Relaxed structures from a DFT study of Hg on Si's site in SiO2 (P3221)

They can include metastable forms and reference structures, such as a clean host or a free molecule. Learned potentials proposed many of the starting structures, and made any amorphous part.

A periodic cell (HgO96Si47), relaxed in HSE06:
144
Lattice="-12.2981 4.2602 0 -2.4596 -12.7805 0 7.3788 4.2602 10.8321" pbc="T T T"
Si -13.452 -6.256 0.004
Si -6.043 -2.081 0.027
Si -8.607 -6.164 0.146
Si -8.498 2.235 0.077
O -11.957 2.897 0.427
O -2.198 -6.274 0.545
O -4.613 -10.192 0.629
O -9.531 -1.81 0.588
O -4.595 -1.821 0.666
O -7.037 2.371 0.726
O -7.145 -5.905 0.761
O -12.098 -5.801 0.782
O -4.709 -6.865 1.026
O -11.988 -2.558 1.14
O -2.072 -2.355 1.09
O -4.548 1.706 1.14
O -2.185 -10.978 1.152
O -7.071 -2.567 1.168
O -9.577 2.006 1.242
O -9.638 -6.566 1.325
Si -1.156 -6.547 1.749
Si -11.099 2.288 1.651
Si -3.629 -10.704 1.801
Si -6.068 -6.496 1.805
Si -8.516 -2.205 1.774
Si -3.517 -2.245 1.783
Si -5.976 1.91 1.844
Si -11.094 -6.281 1.966
O 0.411 -3.324 1.977
O -3.914 -3.663 2.444
O -1.593 -7.873 2.549
O -6.674 -7.816 2.485
O -9.059 -3.505 2.534
O -1.71 0.711 2.452
O -11.623 -7.659 2.611
O -6.406 0.537 2.552
O -1.098 -5.305 2.778
O -8.436 -1.008 2.83
O -3.5 -1.133 2.947
O 1.23 -0.973 2.911
O -3.534 -9.581 2.955
O -5.787 -5.411 2.953
O -5.891 3.034 2.987
O -10.943 -5.156 3.151
Si -0.191 -4.053 3.273
Si -7.453 -8.598 3.649
Si -4.878 -4.258 3.594
Si -7.476 -0.008 3.628
Si -2.593 0.016 3.606
Si -2.593 -8.48 3.655
Si 2.187 0.079 3.663
Si -9.715 -4.283 3.751
O 1.121 -4.425 4.105
O -1.175 -3.1 4.147
O -5.831 -3.091 4.164
O -8.356 1.181 4.245
O -3.498 -7.31 4.28
O -3.564 1.076 4.317
O 1.211 1.138 4.375
O -8.46 -7.701 4.512
O -8.611 -5.172 4.468
O -1.632 -0.599 4.743
O -3.901 3.613 4.683
O -4.025 -4.84 4.836
O -6.694 -0.729 4.843
O -9.2 3.6 4.768
O -1.728 -9.123 4.851
O -10.221 -3.285 5.011
Si -1.167 -2.016 5.341
O -9.15 -2.394 5.415
Si -5.985 -2.064 5.39
Si -3.577 2.235 5.432
Si -8.599 2.253 5.415
Si -8.415 -6.412 5.461
Si -3.532 -6.233 5.48
Si 1.252 2.285 5.499
Hg 0.721 -5.525 5.655
O 0.294 -1.831 5.984
O 2.757 2.485 6.018
O -6.99 -6.145 6.137
O -4.565 -1.711 6.053
O -2.14 2.414 6.125
O -7.198 2.6 6.131
O -2.089 -6.03 6.163
O 2.691 -2.616 6.536
O -2.14 -2.504 6.535
O -4.689 1.871 6.533
O -4.52 -6.764 6.637
O -6.895 -2.721 6.566
O -7.073 6.202 6.601
O 0.334 1.836 6.743
Si -8.439 -2.493 6.958
O 0.276 -6.792 7.092
Si -3.579 -2.264 7.207
Si 1.252 -2.282 7.194
Si -6.128 2.082 7.217
Si 3.744 2.061 7.213
Si -5.969 -6.572 7.297
Si -1.161 1.96 7.317
Si -1.245 -6.511 7.479
O -9.113 -3.705 7.726
O -4.114 -3.649 7.821
O -6.605 0.667 7.817
O 0.628 -3.581 7.934
O -8.494 -1.156 7.891
O -1.64 0.54 7.897
O 3.295 0.657 7.86
O -4.007 4.819 7.935
O -1.902 -7.862 8.028
O 1.384 -1.103 8.276
O -5.916 -5.431 8.434
O -3.511 -1.191 8.41
O -6.017 3.185 8.388
O 3.701 3.188 8.366
O -1.191 3.035 8.515
O -1.297 -5.306 8.571
Si -7.609 -0.115 8.8
Si 2.221 -8.452 8.93
Si -4.938 -4.302 9.042
Si -2.621 -0.015 9.049
Si 2.362 -0.036 8.979
Si -0.275 -4.197 9.141
Si -5.036 4.276 9.053
Si -0.266 4.172 9.177
O 1.405 -7.254 9.605
O 3.72 -3.322 9.552
O -3.583 1.151 9.605
O -5.909 5.493 9.64
O 1.439 1.054 9.713
O -5.803 -3.198 9.812
O -1.156 -3.052 9.849
O -6.719 -0.819 9.949
O -1.213 5.226 9.926
O -3.906 -4.941 10.098
O 3.302 -0.776 10.059
O 5.632 3.724 10.067
O 0.72 -4.825 10.246
O 0.786 3.549 10.224
O -4.179 3.617 10.239
O -1.736 -0.549 10.282
Si 3.723 -2.187 10.711
Si 6.269 2.417 10.729
Si 1.316 -6.206 10.818
Si -3.623 2.227 10.811

A periodic cell (HgO96Si47, charge +1, net moment 3 μB), relaxed in HSE06:
144
Lattice="-12.2981 4.2602 0 -2.4596 -12.7805 0 7.3788 4.2602 10.8321" pbc="T T T"
Si -8.395 -6.307 0.049
Si -6.101 -1.958 0
Si -1.171 -1.985 0.028
O -11.343 -6.268 0.369
O -2.157 -6.057 0.48
O -4.601 -10.365 0.632
O -6.898 -6.042 0.577
O -4.643 -1.758 0.65
O -7.086 2.484 0.641
O -9.571 -1.73 0.703
O -12.016 2.533 0.665
O -12.053 -2.55 1.083
O -7.1 -2.491 1.147
O -9.552 1.735 1.14
O -4.523 -6.724 1.212
O -2.186 -2.462 1.188
O -4.62 1.754 1.152
O -2.149 -11.111 1.425
O -9.172 -6.851 1.371
Si -1.205 -6.492 1.719
Si -10.712 -6.66 1.809
Si -6.004 -6.524 1.831
Si -3.656 -2.269 1.818
Si -8.535 -2.247 1.829
Si -10.993 2.014 1.797
Si -6.074 2.002 1.8
Si -3.722 -10.83 1.888
O -11.388 -7.972 2.438
O -1.726 -7.88 2.365
O -4.163 -3.662 2.447
O 0.772 -3.624 2.433
O -6.506 -7.914 2.471
O -9.047 -3.635 2.457
O -6.592 0.634 2.464
O -1.843 0.607 2.511
O -1.14 -5.354 2.848
O -10.875 -5.463 2.882
O 1.41 -1.126 2.949
O -5.972 3.133 2.941
O -3.539 -9.67 2.981
O -6.01 -5.407 2.994
O -3.633 -1.198 3.027
O -8.44 -1.142 2.996
Si -7.483 -8.532 3.604
Si -2.598 -8.499 3.584
Si -9.992 -4.303 3.576
Si -5.077 -4.26 3.635
Si -0.177 -4.266 3.56
Si -7.512 0.009 3.628
Si -9.941 4.268 3.578
Si -2.717 -0.059 3.689
O -8.423 -7.395 4.246
O -3.525 -7.367 4.237
O -11.005 -3.212 4.19
O 1.437 1.188 4.173
O -6 -3.123 4.306
O -1.087 -3.14 4.256
O -8.46 1.14 4.276
O -3.645 1.063 4.363
O -1.626 -9.114 4.708
O 0.737 -4.962 4.687
O -9.077 -4.907 4.757
O -4.131 -4.881 4.786
O -1.715 -0.66 4.798
O -6.564 -0.6 4.784
O -4.125 3.6 4.78
O -9.071 3.652 4.788
Si 1.257 -6.336 5.332
Si -8.53 -6.278 5.399
Si -3.613 -6.266 5.416
Si -6.057 -1.978 5.442
Si -1.149 -2.03 5.422
Si -8.543 2.275 5.415
Si 1.335 2.278 5.361
Si -3.646 2.229 5.474
O -9.553 -1.864 5.92
O -7.083 2.533 6.047
O 2.778 2.505 6.032
O -7.083 -6.008 6.05
O -2.165 -6.027 6.073
O -4.606 -1.757 6.105
O 0.309 -1.765 6.052
O -2.181 2.435 6.099
O -4.631 -6.797 6.55
O 0.298 -6.787 6.543
O 0.308 1.776 6.498
O -2.135 -2.54 6.592
O 2.775 -2.482 6.603
O -7.082 -2.406 6.621
O -7.071 5.99 6.554
O -4.646 1.786 6.663
Si -8.589 -2.24 7.144
Si -6.083 -6.543 7.191
Si -1.14 -6.525 7.215
Si -3.577 -2.26 7.241
Si 1.309 -2.219 7.234
Si -1.115 1.985 7.222
Si 3.777 2.005 7.194
Si -6.114 2.065 7.235
O -1.653 -7.898 7.872
O 3.275 -7.842 7.901
O -4.105 -3.625 7.908
O 0.811 -3.6 7.889
O -1.559 0.602 7.924
O 3.243 0.648 7.874
O -6.699 0.695 7.901
O -4.17 4.879 7.853
O 3.602 -5.261 8.214
O 3.871 3.138 8.334
O -5.984 -5.423 8.354
O -1.033 -5.402 8.366
O -3.469 -1.129 8.389
O 1.37 -1.081 8.377
O -1.044 3.117 8.369
O -6.07 3.165 8.404
Si 4.383 -4.025 8.825
Si 2.321 -8.514 9.018
Si -5.04 -4.313 9.012
Si -0.109 -4.269 9.031
Si 2.269 0.086 9.027
Si -5.084 4.272 9.034
Si -0.142 4.277 9.024
Si -2.49 -0.04 9.069
O 3.558 -2.829 9.482
O -6.152 -3.225 9.612
O 1.32 1.244 9.611
O -1.099 5.419 9.635
O 1.354 -7.402 9.657
O -1.052 -3.162 9.717
O -3.466 1.074 9.721
O -5.996 5.4 9.72
O -4.125 3.6 10.143
O -4.144 -4.888 10.204
O 0.847 -4.896 10.173
O -1.59 -0.679 10.245
O 5.703 3.646 10.184
O 0.763 3.702 10.23
O 4.961 -4.63 10.287
O 3.158 -0.45 10.277
Si 1.302 -6.295 10.821
Si 3.69 -1.865 10.806
Hg -5.591 -1.098 10.781
Si -3.598 2.247 10.824
Si -1.16 6.501 10.829

A periodic cell (HgO96Si47, charge -2), relaxed in HSE06:
144
Lattice="-12.2981 4.2602 0 -2.4596 -12.7805 0 7.3788 4.2602 10.8321" pbc="T T T"
Si -5.995 -10.501 0.01
Si -1.175 -2.019 0.022
Si -8.433 -6.31 0.059
Hg -13.513 -6.043 0.141
O -11.4 -5.706 0.547
O -6.93 -6.042 0.596
O -2.178 -5.964 0.6
O -7.1 2.536 0.612
O -4.554 -10.312 0.679
O -9.585 -1.759 0.679
O -4.648 -1.787 0.68
O -12.02 2.439 0.656
O -7.109 -2.491 1.134
O -9.537 1.759 1.137
O -4.621 1.845 1.125
O -4.539 -6.758 1.205
O -12.019 -2.541 1.16
O -2.193 -2.481 1.196
O -9.251 -6.832 1.347
O -2.24 -11.45 1.584
Si -1.194 -6.546 1.741
Si -6.009 -6.547 1.815
Si -10.794 -6.441 1.776
Si -3.657 -2.312 1.842
Si -8.547 -2.236 1.811
Si -10.983 2.001 1.798
Si -6.081 2.053 1.758
Si -3.66 -10.898 1.924
O -11.546 -7.792 2.31
O -1.74 -7.914 2.391
O -6.571 0.658 2.404
O -6.54 -7.926 2.453
O -4.141 -3.723 2.454
O -9.008 -3.618 2.483
O -11.468 0.612 2.465
O -2.08 0.665 2.522
O -1.071 -5.426 2.916
O 1.394 -1.122 2.928
O -6.015 3.153 2.936
O -3.625 -9.683 3.027
O -6.006 -5.443 2.997
O -8.434 -1.098 2.951
O -10.732 -5.504 3.127
O -3.676 -1.271 3.074
Si -9.991 4.352 3.47
Si -2.635 -8.551 3.573
Si -7.498 -8.534 3.6
Si -5.071 -4.305 3.643
Si -0.131 -4.303 3.581
Si -7.469 0.028 3.586
Si -9.868 -4.282 3.676
Si -2.799 -0.081 3.717
O -3.514 -7.368 4.219
O -1.058 -3.158 4.232
O -8.389 -7.388 4.287
O -10.801 -3.148 4.334
O -5.982 -3.144 4.274
O 1.389 1.148 4.261
O -8.378 1.168 4.263
O -3.747 0.96 4.491
O -9.009 3.714 4.591
O -1.665 -9.13 4.734
O -6.501 -0.625 4.693
O -4.112 3.556 4.727
O -4.164 -4.929 4.822
O 0.785 -4.932 4.751
O -8.865 -4.838 4.813
O -1.73 -0.682 4.765
Si -8.51 2.383 5.319
Si -8.464 -6.263 5.437
Si -3.617 -6.319 5.429
Si -6.055 -1.997 5.415
Si -1.17 -2.049 5.399
Si 1.297 2.271 5.398
Si 1.341 -6.268 5.458
Si -3.688 2.211 5.501
O -7.07 2.76 5.945
O -7.021 -6.088 6.114
O -2.181 -6.037 6.099
O -4.618 -1.802 6.109
O 0.268 -1.745 6.051
O -2.219 2.418 6.12
O 2.733 2.519 6.086
O -9.572 -1.671 6.19
O -4.608 -6.956 6.529
O -2.161 -2.599 6.534
O -7.129 -2.426 6.519
O 2.759 -2.341 6.475
O 0.273 1.783 6.548
O -7.081 6.062 6.55
O 0.286 -6.799 6.554
O -4.709 1.877 6.694
Si -6.028 -6.673 7.241
Si -1.14 -6.517 7.232
Si -3.598 -2.363 7.24
Si 1.325 -2.187 7.185
Si 3.773 2.039 7.216
Si -6.223 2.127 7.167
Si -8.503 -2.187 7.31
Si -1.162 1.968 7.256
O -6.964 0.77 7.552
O -4.064 -3.781 7.818
O -4.196 4.745 7.84
O -1.657 -7.885 7.9
O 3.264 -7.856 7.888
O 0.845 -3.574 7.851
O -1.611 0.583 7.929
O 3.285 0.662 7.896
O 1.387 -1.063 8.34
O -5.849 -5.642 8.426
O -0.988 -5.382 8.363
O -3.43 -1.234 8.376
O -6.178 3.141 8.421
O -1.067 3.124 8.386
O 3.855 3.166 8.362
O 3.877 -5.363 8.491
Si 2.345 -8.499 9.036
Si -5.136 -4.277 8.969
Si -0.054 -4.243 9.017
Si 2.311 0.055 9.032
Si -7.576 0.213 8.962
Si -5.135 4.202 9.039
Si -0.157 4.282 9.04
Si -2.545 -0.098 9.081
O -6.203 -3.2 9.272
O 3.64 -2.951 9.54
O 1.363 1.217 9.625
O 1.399 -7.384 9.701
O -1.014 -3.165 9.718
O -3.459 1.076 9.682
O -6.016 5.374 9.702
O -1.09 5.434 9.656
O -6.443 0.086 10.025
O 0.918 -4.867 10.139
O -4.185 -4.826 10.197
O -1.547 -0.678 10.208
O -4.19 3.539 10.159
O 5.691 3.606 10.193
O 0.77 3.679 10.218
O 3.174 -0.53 10.261
Si 3.736 -1.953 10.801
Si -3.637 2.179 10.827
Si 1.286 2.283 10.831
Si -1.188 6.58 10.802

A periodic cell (HgO96Si47, charge -1, net moment 1 μB), relaxed in HSE06:
144
Lattice="-12.2981 4.2602 0 -2.4596 -12.7805 0 7.3788 4.2602 10.8321" pbc="T T T"
Si -3.6 -6.293 0.029
Si -11.043 -2.044 0.023
Si -1.263 -1.998 0.087
O -4.492 -10.252 0.261
O -11.606 -5.944 0.378
O -6.966 -6.003 0.585
O -2.146 -6.007 0.655
O -9.608 -1.76 0.692
O -4.667 -1.774 0.715
O -7.092 2.444 0.656
O -12.096 2.536 0.706
O -7.133 -2.515 1.102
O -9.596 1.777 1.12
O -4.569 1.876 1.123
O -9.348 -6.752 1.23
O -4.576 -6.756 1.223
O -12.044 -2.603 1.159
O -2.243 -2.508 1.266
O -1.517 -10.632 1.392
Si -10.861 -6.472 1.719
Hg -3.326 -11.28 1.805
Si -6.056 -6.551 1.805
Si -1.188 -6.565 1.831
Si -8.548 -2.235 1.805
Si -6.018 2.007 1.78
Si -11.022 2.05 1.805
Si -3.722 -2.35 1.892
O -2.331 0.258 2.219
O -11.464 -7.832 2.345
O -6.619 -7.936 2.388
O -4.237 -3.801 2.381
O -1.799 -7.885 2.488
O -9.013 -3.601 2.509
O 0.799 -3.582 2.491
O -6.481 0.608 2.452
O -10.888 -5.365 2.895
O -8.429 -1.079 2.919
O 1.393 -1.037 2.904
O -6.076 -5.489 3.026
O -1.03 -5.416 2.955
O -6.023 3.116 2.956
O -3.807 -1.441 3.233
O -3.634 -9.756 3.349
Si -9.935 4.355 3.523
Si -7.508 -8.549 3.582
Si -9.972 -4.262 3.62
Si -5.13 -4.33 3.62
Si -0.128 -4.268 3.616
Si -2.883 -0.166 3.646
Si -7.466 0.021 3.588
Si -2.654 -8.566 3.699
O -6.039 -3.153 4.239
O -8.386 1.186 4.211
O 1.438 1.21 4.213
O -8.411 -7.406 4.269
O -3.56 -7.38 4.346
O -1.089 -3.16 4.273
O -10.911 -3.14 4.285
O -3.716 0.999 4.379
O -1.743 -0.653 4.7
O -4.102 3.59 4.715
O -9.003 3.693 4.661
O -1.553 -9.037 4.817
O -9.064 -4.925 4.775
O -4.194 -4.889 4.806
O 0.826 -4.887 4.759
O -6.611 -0.653 4.776
Si -8.519 2.323 5.347
Si -8.517 -6.293 5.424
Si 1.307 -6.268 5.431
Si -6.097 -2.041 5.407
Si -1.19 -1.997 5.384
Si -3.643 2.222 5.424
Si 1.34 2.311 5.392
Si -3.65 -6.254 5.47
O 0.258 -1.699 6.022
O -7.096 2.597 6.042
O -7.082 -6.019 6.099
O -2.192 -5.97 6.085
O -9.549 -1.779 6.101
O -4.661 -1.782 6.086
O -2.192 2.429 6.074
O 2.795 2.469 6.064
O 2.726 -2.431 6.466
O 0.309 1.776 6.519
O 0.273 -6.733 6.572
O -7.104 -2.566 6.554
O -2.181 -2.5 6.551
O -4.65 1.866 6.635
O -7.057 5.976 6.58
O -4.636 -6.728 6.665
Si -1.176 -6.484 7.221
Si -8.53 -2.284 7.248
Si -3.619 -2.252 7.222
Si 1.285 -2.22 7.152
Si -1.135 1.985 7.195
Si 3.786 1.963 7.221
Si -6.123 2.085 7.222
Si -6.098 -6.483 7.291
O 0.766 -3.609 7.779
O -6.669 0.7 7.809
O -1.684 -7.863 7.871
O 3.226 -7.9 7.924
O -4.123 -3.622 7.892
O -1.604 0.609 7.889
O 3.273 0.579 7.863
O -4.177 4.945 7.977
O 1.375 -1.137 8.343
O -1.063 3.12 8.342
O 3.912 -5.407 8.369
O -6.036 -5.333 8.421
O -1.113 -5.347 8.357
O -3.505 -1.114 8.356
O 3.843 3.075 8.379
O -6.08 3.184 8.401
Si -0.138 -4.226 8.973
Si -7.481 0.006 9.019
Si -2.562 0 9.035
Si 2.329 -0.031 9.019
Si -0.144 4.255 9.012
Si 2.248 -8.525 9.051
Si -5.054 -4.228 9.059
Si -5.131 4.279 9.096
O 1.223 -7.434 9.625
O -1.047 -3.072 9.637
O 3.861 -3.172 9.727
O -5.942 -3.077 9.744
O -3.508 1.139 9.667
O 1.418 1.127 9.667
O -1.1 5.362 9.684
O -6.076 5.383 9.781
O 0.793 -4.867 10.097
O -6.386 -0.542 10.065
O -4.098 -4.897 10.17
O 3.24 -0.679 10.174
O -1.629 -0.607 10.204
O -4.213 3.595 10.232
O 0.796 3.619 10.158
O 5.612 3.62 10.23
Si 1.367 -6.244 10.744
Si -1.064 -1.982 10.823
Si -5.793 -1.847 10.797
Si 1.298 2.245 10.822
Si -1.159 6.498 10.826

A periodic cell (HgO96Si47, charge +1, net moment 1 μB), relaxed in HSE06:
144
Lattice="-12.2981 4.2602 0 -2.4596 -12.7805 0 7.3788 4.2602 10.8321" pbc="T T T"
Si -13.421 -6.26 0.009
Si -6.041 -2.105 0.042
Si -8.595 -6.158 0.132
Si -8.491 2.216 0.068
O -11.952 2.895 0.438
O -2.173 -6.285 0.543
O -4.579 -10.22 0.604
O -9.519 -1.825 0.582
O -7.126 -5.916 0.732
O -4.586 -1.823 0.657
O -7.013 2.343 0.678
O -12.078 -5.782 0.789
O -4.686 -6.855 1.033
O -2.057 -2.372 1.1
O -4.53 1.7 1.105
O -2.155 -10.987 1.154
O -11.968 -2.566 1.167
O -7.066 -2.559 1.199
O -9.558 2.054 1.249
O -9.621 -6.557 1.314
Si -11.083 2.311 1.663
Si -3.604 -10.722 1.792
Si -1.143 -6.555 1.753
Si -6.056 -6.495 1.794
Si -8.517 -2.187 1.789
Si -3.51 -2.247 1.778
Si -5.958 1.909 1.817
Si -11.074 -6.273 1.968
O 0.457 -3.319 2.004
O -3.909 -3.668 2.43
O -1.696 0.698 2.44
O -6.651 -7.822 2.468
O -6.386 0.544 2.539
O -1.584 -7.866 2.572
O -11.606 -7.654 2.603
O -9.07 -3.458 2.591
O -1.094 -5.301 2.779
O -8.45 -0.963 2.817
O -3.524 -9.593 2.944
O -5.803 -5.402 2.942
O -3.496 -1.135 2.942
O 1.237 -0.958 2.926
O -5.89 3.05 2.942
O -10.924 -5.159 3.167
Si -0.213 -4.036 3.263
Si -7.467 -8.581 3.623
Si -4.89 -4.247 3.571
Si -7.469 0.019 3.613
Si -2.597 0.025 3.594
Si -2.6 -8.488 3.652
Si 2.202 0.101 3.663
Si -9.728 -4.261 3.787
O 1.095 -4.446 4.127
O -5.828 -3.07 4.136
O -1.172 -3.091 4.157
O -8.343 1.217 4.223
O -3.524 -7.32 4.265
O -3.568 1.1 4.282
O -8.487 -7.65 4.437
O 1.226 1.168 4.364
O -8.62 -5.107 4.544
O -1.643 -0.583 4.745
O -3.952 3.629 4.694
O -4.038 -4.835 4.818
O -6.708 -0.716 4.833
O -9.191 3.631 4.779
O -1.748 -9.102 4.877
O -10.287 -3.274 5.057
Si -1.178 -1.993 5.346
Si -3.579 -6.237 5.445
Si -5.992 -2.051 5.367
Si -3.594 2.243 5.415
Si -8.581 2.279 5.404
Si -8.429 -6.412 5.454
O -9.264 -2.33 5.477
Si 1.24 2.294 5.505
Hg 0.714 -5.469 5.701
O 0.288 -1.823 5.985
O 2.736 2.524 6.045
O -6.994 -6.2 6.128
O -2.099 -6.044 6.131
O -4.58 -1.704 6.05
O -2.149 2.427 6.099
O -7.186 2.613 6.133
O -6.917 -2.738 6.516
O 2.696 -2.612 6.508
O -2.149 -2.5 6.533
O -4.686 1.851 6.527
O -7.089 6.171 6.589
O -4.512 -6.745 6.65
O 0.315 1.825 6.737
Si -8.435 -2.498 6.966
O 0.223 -6.775 7.131
Si -3.595 -2.262 7.2
Si 1.268 -2.268 7.177
Si -6.119 2.08 7.217
Si 3.737 2.055 7.215
Si -5.978 -6.583 7.304
Si -1.19 1.939 7.291
Si -1.41 -6.512 7.5
O -9.094 -3.725 7.727
O -4.116 -3.664 7.792
O -6.608 0.667 7.812
O 0.652 -3.605 7.891
O -8.486 -1.168 7.902
O -1.682 0.52 7.858
O 3.267 0.661 7.86
O -1.968 -7.877 8.039
O -3.975 4.808 7.963
O 1.39 -1.129 8.293
O -5.939 -5.421 8.421
O -3.532 -1.21 8.421
O -6.003 3.184 8.388
O 3.714 3.192 8.365
O -1.225 2.997 8.511
O -1.198 -5.331 8.553
Si -7.592 -0.123 8.806
Si 2.246 -8.465 8.939
Si -4.93 -4.317 9.023
Si 2.365 -0.051 8.992
Si -2.638 -0.024 9.038
Si -0.214 -4.166 9.147
Si -5.026 4.27 9.065
Si -0.314 4.112 9.206
O 1.417 -7.224 9.543
O 3.731 -3.341 9.564
O -3.589 1.141 9.612
O -5.896 5.5 9.636
O 1.43 1.013 9.747
O -5.752 -3.216 9.837
O -1.141 -3.059 9.831
O -6.694 -0.838 9.938
O -3.862 -4.998 10.017
O 3.332 -0.786 10.047
O -1.241 5.173 9.96
O 5.625 3.728 10.101
O 0.768 -4.813 10.236
O 0.787 3.512 10.202
O -1.722 -0.553 10.253
O -4.188 3.608 10.263
Si 3.745 -2.194 10.712
Si 6.277 2.41 10.739
Si 1.348 -6.21 10.801
Si -3.62 2.215 10.819

A periodic cell (HgO96Si47, charge -1, net moment 1 μB), relaxed in HSE06:
144
Lattice="-12.2981 4.2602 0 -2.4596 -12.7805 0 7.3788 4.2602 10.8321" pbc="T T T"
Si -8.513 -6.304 0.013
Si -3.585 -6.255 0.037
Si -13.384 -6.236 0.01
Si -6.128 -2.074 0.041
Si -8.584 2.254 0.032
O -12.001 2.84 0.508
O -4.626 -10.277 0.645
O -11.932 -6.081 0.674
O -7.082 -6.024 0.696
O -2.166 -5.953 0.724
O -9.532 -1.771 0.68
O -4.68 -1.777 0.669
O -7.13 2.457 0.686
O -2.147 -10.968 1.132
O -9.511 -6.922 1.12
O -12.015 -2.469 1.103
O -2.159 -2.326 1.062
O -4.637 1.824 1.148
O -4.614 -6.78 1.159
O -7.112 -2.638 1.183
O -9.635 1.865 1.183
Si -11.129 2.165 1.685
Si -3.598 -10.749 1.789
Si -10.947 -6.662 1.804
Si -6.044 -6.504 1.835
Si -1.123 -6.495 1.84
Si -8.549 -2.311 1.848
Si -3.592 -2.199 1.777
Si -6.081 2.015 1.83
O 0.378 -3.444 2.03
O -11.554 -8.028 2.411
O -1.669 -7.883 2.445
O -6.568 -7.868 2.504
O -9.12 -3.656 2.504
O -4.025 -3.596 2.457
O -6.526 0.624 2.497
O -1.633 0.651 2.457
O -3.539 -9.627 2.944
O -3.532 -1.079 2.935
O -10.809 -5.617 2.996
O -5.893 -5.371 2.971
O -1.015 -5.403 3.02
O -8.377 -1.163 2.96
O 1.256 -1.149 2.989
O -6.005 3.165 2.966
Si -0.116 -4.116 3.414
Si -7.535 -8.484 3.636
Si -2.585 -8.512 3.608
Si -10.12 -4.295 3.62
Si -4.943 -4.243 3.621
Si -7.469 -0.031 3.643
Si -2.585 0.034 3.605
Si -10.036 4.211 3.609
O -11.328 -3.334 4.004
O 1.215 -4.425 4.234
O -1.089 -3.099 4.226
O 1.352 1.116 4.246
O -3.519 1.178 4.244
O -3.511 -7.381 4.279
O -8.46 -7.327 4.265
O -5.896 -3.143 4.302
O -8.373 1.14 4.261
O -1.689 -9.176 4.765
O -3.972 -4.867 4.751
O -9.153 -4.824 4.825
O -6.517 -0.653 4.783
O -1.675 -0.607 4.772
O -9.101 3.59 4.762
O -4.152 3.657 4.797
Si -3.524 -6.257 5.435
Si -8.57 -6.198 5.423
Si -1.131 -1.993 5.392
Si -8.531 2.233 5.42
Si 1.288 2.232 5.41
Si -3.621 2.273 5.423
Hg 1.137 -6.021 5.455
Si -5.999 -2.017 5.457
O -7.1 -5.96 6.048
O 0.323 -1.736 6.038
O 2.75 2.427 6.033
O -2.068 -6.118 6.111
O -4.527 -1.732 6.055
O -9.159 -1.334 6.111
O -7.097 2.538 6.094
O -2.175 2.484 6.096
O -4.61 -6.679 6.554
O -2.1 -2.498 6.583
O 2.77 -2.511 6.587
O -4.636 1.767 6.566
O 0.285 1.769 6.592
O -7.078 6.025 6.593
O -6.932 -2.526 6.667
O 0.325 -7.132 6.931
Si -6.073 -6.457 7.188
Si -3.557 -2.263 7.223
Si 1.308 -2.272 7.197
Si -8.415 -2.145 7.242
Si -6.076 2.037 7.234
Si -1.172 1.963 7.247
Si 3.754 2.006 7.214
Si -1.14 -6.653 7.345
O 3.157 -7.773 7.732
O 0.753 -3.665 7.796
O -4.095 -3.647 7.842
O -4.108 4.93 7.828
O -1.649 0.554 7.87
O 3.252 0.633 7.898
O -6.568 0.658 7.895
O -1.853 -7.94 7.984
O 3.794 3.165 8.326
O -6.006 -5.352 8.36
O -1.098 -5.435 8.429
O -3.508 -1.178 8.416
O 1.393 -1.172 8.38
O -5.971 3.172 8.378
O -1.172 3.03 8.457
O 4.036 -5.504 8.591
Si 2.256 -8.421 8.892
Si -0.14 -4.277 8.997
Si -5.043 -4.238 9.007
Si 2.315 -0.022 9.032
Si -5.011 4.302 9.01
Si -7.412 0.007 9.106
Si -2.579 -0.033 9.055
Si -0.279 4.184 9.136
O -1.031 -3.098 9.632
O 1.336 -7.354 9.67
O -5.939 -3.078 9.667
O 3.922 -3.129 9.734
O -3.497 1.13 9.673
O 1.361 1.1 9.684
O -5.91 5.45 9.686
O -1.214 5.313 9.79
O 5.699 3.723 10.003
O -4.101 -4.896 10.141
O -4.052 3.642 10.122
O 0.824 -4.843 10.162
O -1.676 -0.652 10.242
O 3.247 -0.64 10.193
O -6.406 -0.533 10.249
O 0.671 3.562 10.277
Si 6.238 2.409 10.732
Si 1.302 -6.234 10.819
Si -3.587 2.266 10.817
